Relaxed surfaces of Cs2Mg2S3 (C2/m)

Miller indices refer to the conventional cell with roughly a = 13.7 Å, b = 4.2 Å, c = 8.6 Å, beta = 123.5°. A slab's termination, or an adsorbate's site, needn't be the most stable one. Unless it was free, the lattice is the bulk crystal's, which may come from another functional.

A (001) slab (4 Cs, 4 Mg and 6 S atoms), relaxed in r2SCAN+rVV10:
14
Lattice="4.1559 0 0 -2.078 6.8306 0 0 0 28.6787" pbc="T T F"
Cs 0 6.027 8.271
S 2.078 3.154 9.158
Mg 0 2.329 10.229
S 2.078 6.829 10.715
Mg 2.078 4.511 11.244
S 0 3.712 12.361
Cs 2.078 0.725 13.274
Cs 2.078 4.007 15.405
S 0 1.02 16.318
Mg 2.078 0.221 17.434
S 0 4.733 17.964
Mg 0 2.403 18.45
S 2.078 1.578 19.52
Cs 2.078 5.535 20.408

A (111) slab (8 Cs, 8 Mg and 12 S atoms), relaxed in r2SCAN+rVV10:
28
Lattice="7.1396 0 0 3.3171 8.9683 0 0 0 27.595" pbc="T T F"
Cs 4.98 1.291 8.675
S 4.752 4.595 8.668
Mg 2.445 4.696 8.693
S 8.224 6.665 8.981
Cs 4.836 7.995 9.093
S 1.142 2.8 9.309
Mg 6.834 4.728 9.823
Mg 8.405 7.066 11.399
Cs 3.533 3.682 12.006
S 3.775 0.075 12.124
S 3.528 7.079 12.082
S 7.01 5.183 12.298
Cs 7.454 1.494 12.49
Mg 5.694 7.156 13.018
Mg 3.94 0.488 14.577
Cs 9.32 6.15 15.105
S 2.625 2.461 15.297
S 6.107 0.565 15.514
S 5.86 7.569 15.471
Cs 6.102 3.962 15.589
Mg 1.229 0.578 16.196
Mg 2.801 2.916 17.772
S 8.492 4.844 18.286
Cs 8.116 8.618 18.502
S 1.411 0.979 18.614
Mg 7.19 2.949 18.902
S 4.883 3.05 18.927
Cs 4.654 6.353 18.92

A (31-3) slab (16 Cs, 16 Mg and 24 S atoms), relaxed in r2SCAN+rVV10:
56
Lattice="9.2476 0 0 2.6519 9.3814 0 0 0 35.9086" pbc="T T F"
Cs 3.145 0.53 7.531
S 6.164 7.332 9.305
S 0.152 0.154 9.483
Mg 9.829 9.14 10.059
S 5.398 1.336 10.296
Mg 4.146 7.783 10.512
Cs 2.113 2.663 10.726
Cs 7.033 4.613 10.963
Mg 7.073 8.604 11.126
S 3.478 5.68 11.612
S 9.205 7.533 11.785
S 5.222 8.972 12.707
Mg 10.734 6.046 12.925
Cs 8.553 0.731 13.089
Cs 4.509 2.747 13.616
Mg 4.518 6.764 13.555
S 9.968 3.86 13.841
S 6.365 5.489 14.331
S 2.492 7.061 15.028
Cs 8.218 8.144 15.112
Mg 7.988 4.099 15.317
Mg 1.775 4.846 15.876
Cs 1.657 0.796 16.031
S 7.193 1.891 16.185
S 3.519 3.504 16.749
S 9.034 5.056 17.393
Cs 5.485 6.118 17.59
Mg 5.197 2.12 17.67
Mg 8.239 2.855 18.239
Cs 10.603 8.238 18.318
S 7.053 9.301 18.516
S 0.669 1.471 19.16
S 6.243 3.084 19.724
Cs 2.531 4.179 19.878
Mg 2.413 0.129 20.033
Mg 5.448 0.876 20.592
Cs 7.869 6.213 20.796
S 4.348 7.295 20.881
S 9.723 8.867 21.577
S 3.468 1.115 22.068
Cs 8.927 2.228 22.292
Mg 2.322 7.593 22.354
Cs 4.883 4.244 22.82
Mg 5.354 8.31 22.984
S 1.619 5.385 23.201
S 6.883 6.823 24.123
S 3.362 8.677 24.297
Mg 9.014 5.753 24.783
Cs 6.402 0.362 24.945
Cs 2.075 2.312 25.183
Mg 2.694 6.574 25.397
S 8.038 3.639 25.613
Mg 6.259 5.216 25.85
S 4.036 4.822 26.425
S 9.924 7.024 26.604
Cs 10.29 4.445 28.378

A (40-1) slab (8 Cs, 8 Mg and 12 S atoms), relaxed in r2SCAN+rVV10:
28
Lattice="4.1559 0 0 2.078 14.6298 0 0 0 28.4619" pbc="T T F"
Mg 2.078 14.494 8.449
Cs 4.156 9.158 8.726
S 2.078 0.869 8.984
S 2.078 6.718 9.141
S 2.078 12.255 9.218
Cs 4.156 4.198 9.348
Mg 4.156 13.163 10.233
Mg 2.078 6.783 11.476
Cs 4.156 1.467 12.349
S 4.156 13.455 12.54
S 2.078 4.448 12.573
S 4.156 7.721 12.586
Cs 2.078 10.736 12.845
Mg 4.156 5.437 13.534
Mg 4.156 13.435 14.928
Cs 2.078 8.136 15.617
S 4.156 5.417 15.922
S 4.156 11.151 15.875
S 2.078 14.424 15.889
Cs 2.078 2.775 16.113
Mg 2.078 12.089 16.985
Mg 4.156 5.709 18.229
Cs 2.078 0.045 19.114
S 2.078 6.617 19.244
S 2.078 12.154 19.321
S 4.156 3.373 19.478
Cs 4.156 9.714 19.736
Mg 2.078 4.378 20.013

A (110) slab (8 Cs, 8 Mg and 12 S atoms), relaxed in r2SCAN+rVV10:
28
Lattice="7.1396 0 0 -2.6129 7.3261 0 0 0 31.4512" pbc="T T F"
Cs 2.876 4.989 8.131
S 6.119 0.748 9.379
S -0.05 6.256 9.395
Mg 3.846 0.866 9.735
Mg 1.012 0.384 10.555
S 2.415 2.542 10.694
Cs -0.993 3.62 11.362
Cs 2.254 5.766 12.204
S -1.507 7.059 13.004
Mg 2.491 1.802 13.052
S 4.736 1.466 13.677
Mg -0.22 1.161 14.519
S 1.148 3.268 14.552
Cs 4.831 4.379 15.429
Cs 0.787 6.684 16.022
S -0.056 0.469 16.899
Mg 1.312 2.576 16.932
S 3.495 2.271 17.774
Mg 5.74 1.934 18.399
S -0.014 4.004 18.448
Cs 3.365 5.297 19.247
Cs 2.084 0.116 20.089
S 5.816 1.195 20.758
Mg 0.079 3.353 20.897
Mg 4.386 2.871 21.716
S 2.113 2.988 22.073
S -1.471 4.807 22.057
Cs 2.743 6.074 23.32

A (31-1) slab (8 Cs, 8 Mg and 12 S atoms), relaxed in r2SCAN+rVV10 with the first 10 atoms held:
28
Lattice="7.7781 0 0 3.5087 8.5561 0 0 0 28.7179" pbc="T T F"
S 2.695 1.984 12.234
S 3.331 7.718 12.824
S 8.236 4.896 13.415
Cs 5.988 1.909 13.918
Mg 1.994 3.143 14.329
Mg 10.047 6.309 14.389
Cs 6.053 7.543 14.8
S 3.805 4.556 15.303
S 0.932 1.735 15.894
S 9.347 7.469 16.484
Cs 8.763 2.406 7.784
S 4.918 7.899 9.403
S 9.64 5.172 9.554
Cs 8.069 8.488 10.162
Mg 3.168 6.812 10.495
S 7.045 2.366 10.595
Mg 0.885 0.748 11.288
Mg 8.88 3.8 11.335
Cs 5.164 4.725 11.678
Cs 6.877 4.728 17.04
Mg 7.648 0.148 17.43
Mg 3.162 5.653 17.382
S 4.996 7.086 18.123
Mg 1.096 2.641 18.223
Cs 3.972 0.965 18.556
S 2.402 4.28 19.164
S 7.124 1.554 19.315
Cs 3.278 7.046 20.934

A (310) slab (8 Cs, 8 Mg and 12 S atoms), relaxed in r2SCAN+rVV10 with the first 8 atoms held:
28
Lattice="8.6118 0 0 -3.7529 8.4518 0 0 0 27.1799" pbc="T T F"
S 0 6.131 12.187
Cs 2.526 8.205 12.998
S 0.377 2.249 13.35
Mg 2.88 2.223 13.377
S 3.376 4.626 13.83
Mg 0.873 4.651 13.803
Cs -2.526 7.121 14.182
S 3.753 0.744 14.993
Cs 5.162 1.507 8.062
S -0.712 7.398 8.208
Mg 0.972 0.031 8.608
S -0.099 2.157 8.865
Cs 1.734 5.007 9.464
Mg -0.88 7.671 10.638
S 5.229 7.543 10.778
S 3.313 1.659 11.032
Mg 0.77 1.537 11.075
Cs 6.055 4.104 11.229
Cs 6.31 2.77 15.951
S 0.44 5.216 16.148
Mg 2.983 5.338 16.105
S 3.383 7.784 16.402
Mg 0.88 7.655 16.542
Cs 2.019 1.867 17.716
S 3.852 4.718 18.315
Mg 2.781 6.844 18.572
S 0.712 7.928 18.972
Cs -1.409 5.367 19.118

A (20-1) slab (4 Cs, 4 Mg and 6 S atoms), relaxed in r2SCAN+rVV10:
14
Lattice="4.1559 0 0 2.078 7.4954 0 0 0 28.0212" pbc="T T F"
S 4.156 4.772 8.585
Cs 2.078 1.973 8.765
Mg 2.078 5.818 9.092
S 4.156 0.096 10.62
Cs 4.156 5.278 12.23
Mg 4.156 1.136 12.776
S 2.078 2.409 13.325
S 2.078 7 14.696
Mg 2.078 0.777 15.245
Cs 4.156 4.131 15.791
S 2.078 1.817 17.402
Mg 2.078 3.59 18.929
Cs 2.078 7.436 19.256
S 4.156 4.636 19.436
